Relaxed structures from a DFT study of an interstitial Li at the 180° domain wall on (010) in polar orthorhombic (Pca21) Hf0.5Zr0.5O2

They can include metastable forms and reference structures, such as a clean host or a free molecule. Learned potentials proposed many of the starting structures, and made any amorphous part.

The defect with the wall at one place (Hf28LiO112Zr28, charge +1), relaxed in r2SCAN+rVV10:
169
Lattice="5.0629 5.2509 0 -5.0629 5.2509 0 0.001 0.0001 35.2089" pbc="T T T"
O -1.252 1.372 0.233
O -3.8 6.51 0.236
O 1.263 6.51 0.237
O -1.252 6.623 0.234
Hf 0.038 2.808 1.177
Zr -2.495 5.076 1.185
Zr 2.568 5.076 1.184
Hf 0.038 8.059 1.177
O -3.144 3.27 2.113
O 1.918 3.27 2.113
O -0.604 4.565 2.141
O -0.604 9.816 2.142
O -0.599 1.936 2.893
O -3.142 5.903 2.918
O 1.921 5.902 2.917
O -0.599 7.187 2.893
Hf 0.051 0.178 3.874
Hf 0.051 5.429 3.874
Zr -2.48 7.708 3.868
Zr 2.583 7.708 3.868
O -1.208 3.87 4.82
O -3.754 4.012 4.817
O 1.309 4.012 4.817
O -1.208 9.121 4.82
O 1.307 1.387 5.244
O -1.209 6.496 5.242
O 3.854 6.496 5.242
O 1.307 6.638 5.244
Hf 0.051 2.805 6.193
Zr -2.481 5.084 6.2
Zr 2.582 5.084 6.2
Hf 0.051 8.056 6.193
O -3.143 3.279 7.144
O 1.92 3.279 7.144
O -0.598 4.565 7.168
O -0.598 9.816 7.168
O -0.608 1.943 7.92
O -3.148 5.9 7.948
O 1.915 5.9 7.948
O -0.608 7.194 7.92
Hf 0.034 0.188 8.889
Hf 0.034 5.438 8.889
Zr -2.499 7.707 8.884
Zr 2.564 7.707 8.884
O 1.258 3.89 9.825
O -1.258 4.006 9.827
O 3.805 4.006 9.827
O 1.258 9.141 9.825
O 1.285 1.383 10.274
O -1.23 6.513 10.277
O 3.833 6.514 10.278
O 1.285 6.634 10.274
Hf -0.009 2.814 11.192
Zr -2.539 5.084 11.197
Zr 2.524 5.084 11.198
Hf -0.009 8.065 11.192
O -1.885 3.284 12.157
O 0.636 4.567 12.185
O -1.886 8.534 12.156
O 0.637 9.818 12.185
O 0.615 1.947 12.931
O 0.615 7.198 12.932
O -1.905 5.909 12.957
O 3.159 5.909 12.957
Hf -0.038 0.186 13.887
Hf -0.04 5.436 13.888
Zr -2.57 7.716 13.881
Zr 2.492 7.717 13.88
O 1.227 3.875 14.868
O -1.291 4.027 14.868
O 3.773 4.025 14.864
O 1.227 9.126 14.87
O -1.303 1.405 15.282
O -3.85 6.494 15.278
O 1.213 6.494 15.276
O -1.303 6.657 15.284
Hf -0.037 2.808 16.213
Zr -2.569 5.099 16.224
Zr 2.496 5.099 16.213
Hf -0.033 8.06 16.21
O -1.872 3.311 17.217
O 3.195 3.314 17.212
O 0.656 4.545 17.242
O 0.645 9.8 17.244
O 0.627 1.934 17.935
O 0.635 7.182 17.933
O -1.898 5.926 17.977
O 3.166 5.928 17.971
Hf -0.065 0.191 18.906
Hf -0.045 5.442 18.903
Zr -2.588 7.743 18.898
Zr 2.475 7.719 18.904
O 1.204 3.858 19.927
O -1.298 4.031 19.904
O 3.762 4.043 19.918
O 1.209 9.126 19.918
O 1.183 1.248 20.298
O -1.338 1.422 20.327
O 1.188 6.486 20.303
O -1.309 6.694 20.29
Zr -2.564 5.136 21.142
Zr 2.464 5.081 21.235
Hf -0.075 2.804 21.299
Hf -0.03 8.066 21.293
O -1.922 3.361 22.334
O 0.664 4.516 22.306
O -4.321 4.556 22.348
O -1.828 8.582 22.285
O -1.847 5.978 22.926
O 0.599 1.912 22.987
O 3.176 5.894 22.989
O 0.663 7.123 22.97
Li -2.694 4.639 23.642
Hf -0.118 0.144 24
Hf -0.038 5.405 23.989
Zr 2.478 7.539 24.003
Zr -2.605 7.732 23.967
O -1.377 4.048 24.92
O 1.195 9.063 24.918
O 1.168 3.822 24.977
O 3.714 4.02 24.981
O -3.851 6.415 25.3
O -1.32 6.655 25.327
O -1.312 1.362 25.387
O 1.202 6.431 25.36
Hf -0.057 8.023 26.33
Hf -0.064 2.778 26.353
Zr 2.465 5.045 26.403
Zr -2.604 5.09 26.416
O -1.884 3.282 27.296
O 0.625 4.512 27.346
O -1.877 8.521 27.319
O 0.63 9.772 27.322
O 0.678 1.874 27.989
O 0.661 7.139 28.008
O -1.854 5.918 28.067
O 3.197 5.913 28.063
Zr 2.494 7.704 29.05
Hf -0.034 0.159 29.057
Hf -0.026 5.416 29.066
Zr -2.562 7.707 29.065
O 1.214 3.847 29.993
O -1.303 4.016 29.988
O 3.762 4.016 29.994
O 1.213 9.101 29.987
O -1.284 1.386 30.398
O -3.835 6.481 30.391
O 1.233 6.486 30.4
O -1.284 6.636 30.409
Hf -0.04 2.796 31.386
Zr -2.568 5.077 31.395
Zr 2.496 5.078 31.398
Hf -0.035 8.049 31.389
O -1.902 3.27 32.313
O 0.618 4.562 32.337
O -1.899 8.522 32.316
O 0.619 9.812 32.338
O 0.645 1.929 33.082
O -1.88 5.899 33.112
O 3.186 5.901 33.112
O 0.644 7.18 33.085
Hf -0.002 0.18 34.083
Hf -0.004 5.431 34.083
Zr -2.533 7.701 34.079
Zr 2.529 7.702 34.08
O -1.224 3.88 34.993
O -3.771 4.003 34.995
O 1.292 4.002 34.995
O -1.224 9.131 34.993

The defect with the wall at one place (Hf28LiO112Zr28, charge +1), relaxed in r2SCAN+rVV10:
169
Lattice="5.0629 5.2509 0 -5.0629 5.2509 0 0.001 0.0001 35.2089" pbc="T T T"
O -1.222 1.385 0.224
O -3.77 6.516 0.227
O 1.293 6.516 0.227
O -1.222 6.636 0.223
Hf 0.073 2.816 1.141
Zr -2.461 5.087 1.146
Zr 2.602 5.087 1.147
Hf 0.072 8.068 1.141
O -3.115 3.286 2.106
O 1.949 3.285 2.106
O -0.573 4.569 2.134
O -0.572 9.82 2.134
O -0.551 1.949 2.881
O -3.095 5.91 2.906
O 1.967 5.911 2.906
O -0.552 7.2 2.881
Hf 0.103 0.187 3.837
Hf 0.101 5.439 3.836
Zr -2.43 7.717 3.83
Zr 2.634 7.719 3.829
O -1.164 3.877 4.819
O -3.709 4.028 4.817
O 1.353 4.027 4.812
O -1.164 9.128 4.817
O -1.15 1.244 5.225
O -1.15 6.496 5.227
O -3.697 6.658 5.233
O 1.366 6.657 5.231
Hf 0.096 2.81 6.16
Zr -2.431 5.1 6.173
Zr 2.63 5.1 6.162
Hf 0.1 8.06 6.162
O -3.127 3.312 7.166
O 1.93 3.315 7.161
O -0.582 4.549 7.193
O -0.593 9.797 7.192
O -0.572 1.931 7.882
O -3.101 5.926 7.926
O 1.96 5.928 7.92
O -0.564 7.185 7.884
Zr -2.412 7.743 8.846
Hf 0.109 0.191 8.852
Hf 0.128 5.442 8.855
Zr 2.651 7.719 8.853
O -1.146 3.874 9.868
O -3.702 4.031 9.853
O 1.364 4.043 9.866
O -1.141 9.109 9.876
O 1.372 1.442 10.239
O -1.119 6.498 10.247
O -1.125 1.234 10.252
O 1.401 6.673 10.276
Zr -2.435 5.135 11.091
Hf 0.093 2.813 11.242
Zr 2.662 5.08 11.183
Hf 0.138 8.054 11.248
O 1.891 3.329 12.235
O -3.078 3.36 12.282
O -0.678 4.555 12.298
O -0.601 9.766 12.255
O -0.599 1.871 12.919
O 1.95 5.892 12.938
O -3.153 5.977 12.875
O -0.536 7.161 12.937
Li -2.305 4.638 13.592
Hf 0.102 0.152 13.938
Hf 0.181 5.393 13.949
Zr -2.394 7.731 13.915
Zr 2.648 7.537 13.952
O -1.131 3.809 14.868
O -3.622 4.046 14.869
O 1.413 4.017 14.93
O -1.104 9.07 14.926
O -1.147 6.412 15.249
O 3.925 6.428 15.309
O 1.377 6.611 15.336
O -3.679 6.652 15.276
Hf 0.121 2.77 16.28
Hf 0.127 8.026 16.302
Zr 2.662 5.042 16.352
Zr -2.395 5.088 16.365
O -3.116 3.279 17.245
O 1.941 3.268 17.268
O -0.566 4.518 17.272
O -0.562 9.76 17.295
O -0.614 7.122 17.938
O -0.597 1.886 17.958
O -3.145 5.915 18.017
O 1.93 5.91 18.013
Hf 0.09 0.163 19.015
Hf 0.098 5.407 19.006
Zr -2.438 7.704 19.014
Zr 2.632 7.702 18.999
O -1.149 3.848 19.937
O -3.696 4.013 19.937
O 1.365 4.013 19.943
O -1.151 9.096 19.943
O -1.168 1.232 20.349
O -1.164 6.479 20.34
O 1.348 6.634 20.348
O -3.714 6.633 20.358
Hf 0.099 2.796 21.338
Zr -2.431 5.074 21.344
Zr 2.631 5.075 21.347
Hf 0.104 8.045 21.335
O -3.097 3.268 22.263
O 1.964 3.269 22.265
O -0.555 4.559 22.287
O -0.553 9.81 22.286
O -0.579 1.927 23.034
O -0.58 7.177 23.031
O -3.118 5.897 23.062
O 1.943 5.899 23.061
Hf 0.069 0.178 24.031
Hf 0.067 5.429 24.032
Zr -2.465 7.7 24.028
Zr 2.599 7.7 24.03
O 1.289 3.879 24.942
O -1.227 4.001 24.944
O 3.836 4.001 24.944
O 1.289 9.13 24.942
O -1.199 1.258 25.395
O 1.316 1.371 25.392
O -1.199 6.509 25.395
O 1.316 6.622 25.391
Hf 0.026 2.807 26.335
Zr -2.504 5.075 26.343
Zr 2.559 5.075 26.343
Hf 0.026 8.058 26.335
O -1.854 3.27 27.271
O -4.395 4.565 27.299
O 0.668 4.565 27.299
O -1.854 8.521 27.271
O 0.663 1.936 28.05
O -1.856 5.903 28.076
O 3.207 5.903 28.076
O 0.663 7.187 28.05
Hf 0.013 0.178 29.032
Hf 0.014 5.429 29.032
Zr -2.518 7.708 29.026
Zr 2.545 7.708 29.026
O 1.272 3.871 29.978
O -1.245 4.013 29.975
O 3.818 4.013 29.975
O 1.272 9.122 29.978
O -1.243 1.388 30.402
O -3.79 6.497 30.4
O 1.273 6.497 30.4
O -1.243 6.638 30.402
Hf 0.013 2.806 31.351
Zr -2.518 5.085 31.358
Zr 2.545 5.085 31.358
Hf 0.014 8.057 31.351
O -1.855 3.28 32.302
O -4.4 4.567 32.326
O 0.663 4.567 32.326
O -1.855 8.531 32.302
O 0.673 1.945 33.078
O -1.85 5.902 33.106
O 3.212 5.902 33.106
O 0.673 7.196 33.078
Hf 0.03 0.19 34.047
Hf 0.031 5.441 34.047
Zr -2.5 7.709 34.042
Zr 2.563 7.709 34.042
O -1.194 3.893 34.983
O -3.741 4.008 34.985
O 1.322 4.008 34.985
O -1.194 9.144 34.983

The defect with the wall at one place (Hf28LiO112Zr28, charge +1), relaxed in r2SCAN+rVV10:
169
Lattice="5.0629 5.2509 0 -5.0629 5.2509 0 0.001 0.0001 35.2089" pbc="T T T"
O -1.261 1.377 0.23
O -3.809 6.511 0.233
O 1.254 6.511 0.233
O -1.261 6.628 0.23
Hf 0.03 2.81 1.161
Zr -2.503 5.079 1.168
Zr 2.56 5.079 1.167
Hf 0.03 8.061 1.161
O -3.154 3.275 2.11
O 1.909 3.275 2.11
O -0.612 4.566 2.138
O -0.612 9.817 2.138
O -0.602 1.942 2.889
O -3.145 5.904 2.914
O 1.918 5.904 2.914
O -0.602 7.192 2.889
Hf 0.047 0.182 3.857
Hf 0.047 5.433 3.857
Zr -2.484 7.711 3.851
Zr 2.579 7.711 3.851
O -1.216 3.875 4.816
O -3.762 4.015 4.813
O 1.301 4.016 4.814
O -1.216 9.126 4.816
O 1.306 1.392 5.24
O -1.21 6.499 5.238
O 3.853 6.499 5.238
O 1.306 6.643 5.24
Hf 0.046 2.809 6.176
Zr -2.486 5.089 6.182
Zr 2.577 5.089 6.183
Hf 0.046 8.059 6.176
O -3.15 3.286 7.141
O 1.914 3.285 7.141
O -0.605 4.567 7.165
O -0.603 9.819 7.164
O -0.608 1.95 7.917
O -3.147 5.904 7.944
O 1.915 5.904 7.944
O -0.609 7.2 7.917
Hf 0.035 0.193 8.872
Hf 0.032 5.444 8.873
Zr -2.5 7.71 8.867
Zr 2.564 7.713 8.866
O 1.26 3.899 9.822
O -1.257 4.011 9.825
O 3.807 4.009 9.821
O 1.26 9.15 9.823
O 1.286 1.39 10.27
O -1.228 6.517 10.278
O 3.835 6.517 10.274
O 1.287 6.641 10.268
Hf -0.011 2.819 11.176
Zr -2.541 5.091 11.187
Zr 2.523 5.091 11.175
Hf -0.008 8.071 11.174
O -1.886 3.291 12.157
O 0.644 4.566 12.185
O -1.881 8.544 12.153
O 0.634 9.82 12.187
O 0.607 1.953 12.922
O 0.616 7.2 12.919
O -1.917 5.909 12.963
O 3.147 5.912 12.956
Hf -0.059 0.196 13.871
Hf -0.04 5.446 13.868
Zr -2.582 7.739 13.862
Zr 2.48 7.715 13.868
O 1.212 3.865 14.883
O -1.29 4.023 14.861
O 3.77 4.035 14.874
O 1.216 9.132 14.875
O 1.192 1.253 15.266
O -1.328 1.416 15.295
O 1.198 6.49 15.27
O -1.299 6.689 15.257
Zr -2.556 5.133 16.101
Zr 2.473 5.078 16.194
Hf -0.066 2.804 16.258
Hf -0.021 8.066 16.253
O -1.823 8.58 17.244
O -1.918 3.36 17.292
O 0.669 4.516 17.265
O -4.318 4.557 17.308
O -1.844 5.977 17.888
O 0.664 7.123 17.933
O 0.6 1.912 17.951
O 3.178 5.891 17.952
Li -2.691 4.637 18.601
Hf -0.035 5.404 18.948
Zr -2.602 7.731 18.927
Hf -0.114 0.143 18.961
Zr 2.481 7.537 18.964
O 1.171 3.82 19.938
O -1.375 4.046 19.88
O 3.717 4.018 19.942
O 1.197 9.062 19.879
O -1.311 1.36 20.349
O -3.85 6.414 20.262
O 1.204 6.429 20.32
O -1.318 6.653 20.288
Hf -0.062 2.776 21.313
Hf -0.055 8.022 21.291
Zr 2.466 5.043 21.363
Zr -2.602 5.089 21.375
O -1.88 3.281 22.259
O 0.629 4.508 22.309
O -1.873 8.52 22.282
O 0.634 9.768 22.285
O 0.677 1.871 22.949
O -1.854 5.916 23.026
O 3.196 5.912 23.023
O 0.661 7.136 22.968
Hf -0.038 0.154 24.017
Hf -0.03 5.412 24.025
Zr -2.566 7.706 24.024
Zr 2.49 7.704 24.009
O 1.208 3.84 24.961
O -1.308 4.019 24.955
O 3.756 4.019 24.962
O 1.207 9.094 24.955
O -3.839 6.472 25.348
O -1.288 1.391 25.355
O 1.229 6.477 25.357
O -1.288 6.641 25.366
Hf -0.042 2.79 26.351
Zr -2.57 5.078 26.359
Zr 2.494 5.08 26.363
Hf -0.037 8.043 26.353
O -1.88 3.284 27.298
O 0.641 4.541 27.324
O -1.878 8.536 27.301
O 0.642 9.792 27.324
O 0.657 1.906 28.025
O 0.657 7.157 28.028
O -1.865 5.917 28.054
O 3.2 5.919 28.053
Hf -0.026 0.167 29.047
Hf -0.027 5.418 29.047
Zr -2.559 7.707 29.042
Zr 2.504 7.708 29.043
O 1.223 3.856 29.987
O -1.294 4.016 29.985
O 3.769 4.017 29.985
O 1.223 9.107 29.988
O -1.284 1.386 30.4
O -3.832 6.487 30.399
O 1.232 6.487 30.399
O -1.284 6.637 30.401
Hf -0.033 2.8 31.371
Zr -2.564 5.08 31.38
Zr 2.499 5.079 31.379
Hf -0.033 8.051 31.371
O -1.899 3.273 32.309
O 0.619 4.562 32.334
O -1.899 8.524 32.309
O 0.619 9.813 32.334
O 0.636 1.934 33.082
O -1.887 5.899 33.11
O 3.176 5.9 33.11
O 0.636 7.185 33.082
Hf -0.01 0.182 34.067
Hf -0.01 5.433 34.067
Zr -2.54 7.704 34.062
Zr 2.523 7.704 34.062
O -1.233 3.885 34.989
O -3.78 4.003 34.991
O 1.283 4.003 34.991
O -1.233 9.136 34.989

The defect with the wall at one place (Hf28LiO112Zr28, charge +1), relaxed in r2SCAN+rVV10:
169
Lattice="5.0629 5.2509 0 -5.0629 5.2509 0 0.001 0.0001 35.2089" pbc="T T T"
O -1.265 1.378 0.229
O -3.812 6.513 0.233
O 1.251 6.513 0.233
O -1.265 6.629 0.229
Hf 0.026 2.811 1.161
Zr -2.507 5.081 1.168
Zr 2.556 5.081 1.168
Hf 0.026 8.062 1.161
O -3.16 3.278 2.111
O 1.903 3.278 2.111
O -0.619 4.566 2.139
O -0.619 9.817 2.139
O -0.608 1.942 2.887
O -3.151 5.906 2.913
O 1.912 5.906 2.913
O -0.608 7.193 2.887
Hf 0.044 0.182 3.857
Hf 0.044 5.433 3.857
Zr -2.487 7.713 3.851
Zr 2.575 7.713 3.851
O -1.219 3.872 4.822
O -3.765 4.021 4.82
O 1.297 4.021 4.82
O -1.219 9.123 4.822
O 1.302 1.4 5.237
O -1.214 6.494 5.234
O 3.849 6.494 5.235
O 1.302 6.651 5.237
Hf 0.038 2.806 6.18
Zr -2.494 5.093 6.186
Zr 2.569 5.094 6.187
Hf 0.037 8.057 6.18
O -3.184 3.303 7.164
O 1.88 3.303 7.164
O -0.641 4.55 7.191
O -0.64 9.802 7.19
O -0.632 1.932 7.9
O -3.175 5.924 7.925
O 1.888 5.924 7.926
O -0.633 7.183 7.899
Hf 0.043 0.184 8.875
Hf 0.041 5.434 8.876
Zr -2.49 7.718 8.869
Zr 2.574 7.721 8.868
O -1.223 3.874 9.857
O -3.766 4.03 9.854
O 1.293 4.026 9.851
O -1.223 9.126 9.854
O 1.309 1.403 10.273
O -1.209 6.497 10.263
O 3.856 6.498 10.265
O 1.309 6.654 10.27
Hf 0.04 2.811 11.2
Zr -2.488 5.098 11.213
Zr 2.575 5.095 11.2
Hf 0.044 8.064 11.197
O -3.159 3.295 12.184
O 1.902 3.295 12.178
O -0.612 4.566 12.204
O -0.617 9.818 12.206
O -0.622 1.951 12.948
O -0.612 7.2 12.932
O -3.149 5.907 12.993
O 1.917 5.904 12.98
Hf 0.018 0.205 13.899
Hf 0.044 5.452 13.89
Zr -2.495 7.731 13.889
Zr 2.558 7.711 13.895
O 1.252 3.897 14.869
O -1.254 4.003 14.86
O 3.812 4.01 14.87
O 1.252 9.161 14.868
O 1.281 1.409 15.306
O -1.21 6.538 15.282
O 3.826 6.519 15.325
O 1.286 6.649 15.305
Zr -2.527 5.126 16.102
Zr 2.508 5.067 16.195
Hf -0.033 2.814 16.26
Hf 0.015 8.079 16.261
O 0.662 4.536 17.246
O -1.836 8.557 17.221
O -1.929 3.346 17.277
O -4.327 4.571 17.298
O -1.857 5.969 17.908
O 0.577 1.927 17.978
O 3.159 5.87 17.979
O 0.647 7.138 17.962
Li -2.696 4.62 18.596
Zr -2.598 7.726 18.932
Hf -0.11 0.148 18.971
Hf -0.033 5.406 18.953
Zr 2.486 7.53 18.97
O 1.177 3.827 19.935
O -1.37 4.036 19.875
O 3.722 4.008 19.938
O 1.202 9.069 19.878
O -3.844 6.421 20.271
O 1.209 6.432 20.33
O -1.312 6.645 20.296
O 3.757 6.604 20.358
Hf -0.057 2.777 21.314
Hf -0.051 8.021 21.292
Zr 2.471 5.039 21.365
Zr -2.597 5.086 21.375
O -1.88 3.279 22.257
O 0.629 4.509 22.308
O -1.873 8.517 22.281
O 0.633 9.77 22.284
O 0.674 1.873 22.953
O -1.857 5.914 23.03
O 3.193 5.909 23.026
O 0.658 7.138 22.972
Hf -0.037 0.154 24.017
Hf -0.03 5.412 24.027
Zr -2.565 7.705 24.026
Zr 2.491 7.703 24.011
O 1.21 3.84 24.961
O -1.308 4.018 24.956
O 3.757 4.018 24.962
O 1.208 9.094 24.954
O -3.838 6.472 25.349
O -1.287 1.39 25.356
O 1.23 6.477 25.359
O -1.287 6.64 25.367
Hf -0.041 2.79 26.351
Zr -2.569 5.078 26.36
Zr 2.494 5.079 26.364
Hf -0.036 8.043 26.354
O -1.88 3.283 27.298
O 0.641 4.541 27.324
O -1.878 8.536 27.301
O 0.642 9.792 27.324
O 0.657 1.906 28.026
O 0.656 7.158 28.029
O -1.866 5.917 28.055
O 3.2 5.919 28.054
Hf -0.026 0.168 29.047
Hf -0.027 5.418 29.047
Zr -2.56 7.708 29.042
Zr 2.503 7.709 29.043
O 1.222 3.857 29.987
O -1.295 4.017 29.985
O 3.769 4.017 29.985
O 1.222 9.108 29.988
O -1.285 1.387 30.4
O -3.832 6.487 30.399
O 1.231 6.487 30.399
O -1.285 6.638 30.401
Hf -0.034 2.8 31.37
Zr -2.565 5.08 31.38
Zr 2.498 5.08 31.379
Hf -0.034 8.051 31.37
O -1.901 3.274 32.309
O 0.617 4.563 32.334
O -1.901 8.524 32.309
O 0.617 9.814 32.334
O 0.634 1.935 33.081
O -1.889 5.9 33.11
O 3.174 5.901 33.11
O 0.634 7.186 33.081
Hf -0.013 0.183 34.066
Hf -0.012 5.434 34.066
Zr -2.543 7.705 34.062
Zr 2.52 7.705 34.062
O -1.237 3.886 34.99
O -3.783 4.004 34.992
O 1.279 4.004 34.992
O -1.237 9.137 34.99

The defect with the wall at one place (Hf28LiO112Zr28, charge +1), relaxed in r2SCAN+rVV10:
169
Lattice="5.0629 5.2509 0 -5.0629 5.2509 0 0.001 0.0001 35.2089" pbc="T T T"
O -1.204 1.38 0.223
O -3.752 6.515 0.226
O 1.311 6.515 0.226
O -1.204 6.631 0.223
Hf 0.086 2.813 1.154
Zr -2.446 5.084 1.161
Zr 2.616 5.084 1.161
Hf 0.086 8.064 1.154
O -3.101 3.281 2.105
O 1.962 3.281 2.105
O -0.56 4.568 2.133
O -0.56 9.819 2.133
O -0.549 1.945 2.881
O -3.092 5.908 2.906
O 1.971 5.908 2.906
O -0.549 7.196 2.881
Hf 0.102 0.186 3.849
Hf 0.102 5.436 3.849
Zr -2.43 7.716 3.843
Zr 2.633 7.716 3.843
O -1.162 3.875 4.816
O -3.708 4.025 4.814
O 1.355 4.025 4.814
O -1.162 9.126 4.816
O -1.157 1.245 5.228
O -1.157 6.496 5.227
O -3.704 6.655 5.23
O 1.359 6.655 5.23
Hf 0.094 2.809 6.173
Zr -2.438 5.098 6.179
Zr 2.626 5.098 6.18
Hf 0.093 8.06 6.172
O -3.132 3.309 7.16
O 1.932 3.308 7.16
O -0.589 4.551 7.186
O -0.588 9.803 7.186
O -0.58 1.935 7.891
O -3.122 5.928 7.917
O 1.941 5.929 7.917
O -0.58 7.186 7.89
Hf 0.099 0.186 8.867
Hf 0.096 5.438 8.867
Zr -2.434 7.723 8.861
Zr 2.629 7.726 8.86
O -1.169 3.874 9.856
O -3.713 4.038 9.855
O 1.349 4.036 9.85
O -1.169 9.125 9.855
O -1.153 1.243 10.254
O 1.363 1.415 10.262
O -1.153 6.495 10.256
O 1.363 6.665 10.259
Hf 0.09 2.813 11.194
Zr -2.436 5.105 11.208
Zr 2.624 5.104 11.196
Hf 0.094 8.063 11.197
O -3.134 3.314 12.199
O 1.921 3.318 12.195
O -0.589 4.554 12.225
O -0.601 9.801 12.224
O -0.588 1.935 12.916
O -0.578 7.19 12.919
O -3.115 5.928 12.962
O 1.947 5.93 12.956
Hf 0.088 0.198 13.887
Hf 0.111 5.448 13.889
Zr -2.431 7.747 13.881
Zr 2.631 7.72 13.888
O -1.165 3.884 14.892
O -3.725 4.027 14.877
O 1.342 4.042 14.897
O -1.163 9.119 14.903
O -1.146 1.247 15.293
O 1.35 1.44 15.273
O -1.139 6.51 15.287
O 1.379 6.668 15.316
Zr -2.454 5.136 16.11
Zr 2.642 5.079 16.217
Hf 0.072 2.822 16.275
Hf 0.118 8.063 16.28
O 1.904 3.311 17.238
O -3.071 3.341 17.277
O -0.676 4.571 17.309
O -0.588 9.792 17.259
O -3.168 5.968 17.919
O -0.617 1.9 17.983
O 1.931 5.863 18
O -0.545 7.184 18.001
Li -2.377 4.587 18.573
Hf 0.049 0.171 18.977
Hf 0.113 5.411 18.998
Zr 2.589 7.519 18.987
Zr -2.448 7.721 18.952
O -3.726 3.87 19.846
O 1.304 3.865 19.921
O -1.23 3.992 19.891
O -1.211 9.239 19.921
O -1.192 6.484 20.337
O -3.731 6.604 20.311
O 3.871 6.478 20.368
O 1.326 6.578 20.381
Hf 0.041 2.786 21.3
Hf 0.045 8.04 21.295
Zr 2.577 5.029 21.355
Zr -2.495 5.074 21.367
O -1.834 3.257 22.235
O -4.38 4.545 22.249
O -1.819 8.492 22.248
O 0.69 4.53 22.282
O 0.705 1.899 22.987
O 3.233 5.892 23.046
O 0.686 7.165 23.002
O -1.823 5.892 23.053
Hf 0.033 0.164 24.015
Hf 0.04 5.415 24.022
Zr -2.498 7.701 24.025
Zr 2.562 7.7 24.011
O -1.234 4.009 24.947
O 3.829 4.01 24.949
O 1.281 9.105 24.942
O 1.283 3.849 24.953
O -1.215 1.383 25.359
O -3.766 6.479 25.355
O 1.301 6.482 25.36
O -1.216 6.634 25.369
Hf 0.031 2.792 26.345
Hf 0.035 8.045 26.344
Zr -2.497 5.077 26.353
Zr 2.566 5.078 26.355
O -1.815 3.281 27.29
O -4.355 4.544 27.315
O 0.707 4.544 27.316
O -1.812 8.534 27.291
O 0.719 1.91 28.024
O 0.718 7.161 28.025
O -1.804 5.915 28.052
O 3.262 5.917 28.051
Hf 0.039 0.169 29.04
Hf 0.038 5.42 29.04
Zr -2.494 7.708 29.036
Zr 2.569 7.708 29.037
O 1.288 3.859 29.981
O -1.229 4.017 29.978
O 3.834 4.017 29.978
O 1.288 9.11 29.981
O -1.22 1.387 30.395
O -3.767 6.489 30.393
O 1.296 6.489 30.393
O -1.22 6.638 30.395
Hf 0.031 2.802 31.363
Zr -2.5 5.081 31.372
Zr 2.563 5.081 31.372
Hf 0.03 8.053 31.363
O -1.838 3.275 32.302
O -4.382 4.564 32.327
O 0.68 4.564 32.327
O -1.838 8.526 32.303
O 0.696 1.937 33.075
O -1.827 5.902 33.104
O 3.235 5.902 33.104
O 0.696 7.188 33.075
Hf 0.049 0.185 34.059
Hf 0.049 5.436 34.059
Zr -2.482 7.707 34.055
Zr 2.581 7.707 34.054
O -1.176 3.888 34.983
O -3.723 4.006 34.985
O 1.34 4.006 34.985
O -1.176 9.139 34.983
